Relaxed structures from a DFT study of these cases:
- bis(ethylcyclopentadienyl)ruthenium adsorbed on 4H-SiC(0001), with one OH on each top Si atom
- the reaction O-H* + Ru(EtCp)2 → O-Ru(EtCp)* + EtCpH (Ru(EtCp)2 = bis(ethylcyclopentadienyl)ruthenium) on 4H-SiC(0001), with one OH on each top Si atom

They can include metastable forms and reference structures, such as a clean host or a free molecule. Learned potentials proposed many of the starting structures, and made any amorphous part.

A slab (C55H32O12RuSi48), relaxed in r2SCAN+rVV10 with the first 36 atoms held:
148
Lattice="10.6518 0 0 -5.3259 9.2248 0 0 0 32.5" pbc="T T F"
H 0 0 6
H 5.326 0 6
H 2.663 1.538 6
H 7.989 1.538 6
H 0 3.075 6
H 5.326 3.075 6
H -2.663 4.613 6
H 2.663 4.613 6
H 0 6.15 6
H 5.326 6.15 6
H -2.663 7.688 6
H 2.663 7.688 6
C 0 0 7.098
C 5.326 0 7.098
C 2.663 1.537 7.098
C 7.989 1.537 7.098
C 0 3.075 7.098
C 5.326 3.075 7.098
C -2.663 4.612 7.098
C 2.663 4.612 7.098
C 0 6.15 7.098
C 5.326 6.15 7.098
C -2.663 7.687 7.098
C 2.663 7.687 7.098
Si 3.551 0 7.729
Si 8.876 0 7.729
Si 0.888 1.537 7.729
Si 6.214 1.537 7.729
Si -1.775 3.075 7.729
Si 3.551 3.075 7.729
Si 0.888 4.612 7.729
Si 6.214 4.612 7.729
Si -1.775 6.15 7.729
Si 3.551 6.15 7.729
Si -4.438 7.687 7.729
Si 0.888 7.687 7.729
C 3.55 0.001 9.616
C 8.876 0.001 9.616
C 0.888 1.536 9.616
C 6.213 1.536 9.617
C -1.775 3.077 9.617
C 3.552 3.077 9.617
C 0.889 4.612 9.617
C 6.214 4.612 9.618
C -1.775 6.15 9.617
C 3.552 6.151 9.617
C 0.888 7.686 9.617
C 6.213 7.686 9.617
Si 2.663 1.539 10.245
Si 7.989 1.54 10.244
Si 0.001 3.074 10.245
Si 5.327 3.074 10.247
Si -2.662 4.614 10.248
Si 2.664 4.614 10.247
Si 0.001 6.148 10.247
Si 5.326 6.149 10.249
Si -2.663 7.688 10.245
Si 2.665 7.688 10.246
Si -0.001 9.222 10.244
Si 5.325 9.223 10.246
C 2.663 1.542 12.126
C 7.99 1.542 12.127
C 0.002 3.072 12.127
C 5.328 3.071 12.132
C -2.662 4.616 12.133
C 2.665 4.618 12.131
C 0 6.145 12.131
C 5.326 6.146 12.134
C -2.665 7.69 12.126
C 2.665 7.69 12.129
C -0.003 9.219 12.126
C 5.325 9.22 12.128
Si 7.099 0.004 12.75
Si 1.774 0.006 12.763
Si -0.883 1.532 12.762
Si 4.437 1.531 12.76
Si 1.777 3.081 12.763
Si 7.103 3.08 12.765
Si -0.886 4.605 12.767
Si 4.44 4.607 12.769
Si -3.551 6.156 12.767
Si 1.776 6.156 12.764
Si -0.892 7.679 12.762
Si 4.441 7.684 12.774
C 1.78 0.018 14.641
C 7.103 0.013 14.638
C -0.881 1.528 14.646
C 4.446 1.521 14.651
C 1.783 3.091 14.654
C 7.111 3.088 14.667
C -0.88 4.595 14.663
C 4.447 4.594 14.664
C -3.546 6.165 14.659
C 1.781 6.167 14.661
C -0.889 7.668 14.656
C 4.445 7.676 14.67
Si 8.008 1.544 15.224
Si 2.679 7.71 15.246
Si 0.007 9.202 15.247
Si 2.674 1.549 15.257
Si 0.014 3.052 15.272
Si 5.34 3.051 15.269
Si -2.648 4.634 15.271
Si 2.678 4.628 15.266
Si 0.009 6.131 15.264
Si 5.339 6.136 15.276
Si -2.664 7.715 15.266
Si -5.31 9.22 15.321
O 0.08 0 16.914
O 8.096 1.547 16.902
O 2.809 1.629 16.906
O 5.451 2.947 16.92
O 0.141 3.014 16.921
O -2.559 4.707 16.922
O 2.781 4.716 16.917
O 5.451 6.038 16.922
O 0.11 6.06 16.918
O -2.615 7.814 16.917
O 2.679 7.821 16.92
O 0.108 9.101 16.899
H 1.98 1.906 17.327
H 7.319 1.95 17.325
H 4.637 2.598 17.318
H 1.955 5.017 17.326
H 7.3 5.107 17.315
H -0.681 5.665 17.32
H 4.642 5.702 17.337
H 1.778 7.995 17.251
H -3.429 8.235 17.258
H -0.717 8.783 17.302
H -0.488 2.434 17.379
Ru 9.155 0.073 18.315
H 5.742 0.987 19.134
H 1.029 7.755 19.48
H -4.622 8.436 19.847
H 3.773 6.975 19.925
C 9.986 0.995 19.992
H 0.008 1.84 20.008
C 3.828 8.054 19.987
C 5.029 8.829 19.95
H 4.569 0.103 20.107
C 5.598 0.463 20.081
C 8.547 1.048 20.072
H 7.959 1.956 20.085
C 2.69 8.943 20.084
C 1.257 8.533 20.219
H 5.721 1.182 20.893
H 1.12 8.056 21.197
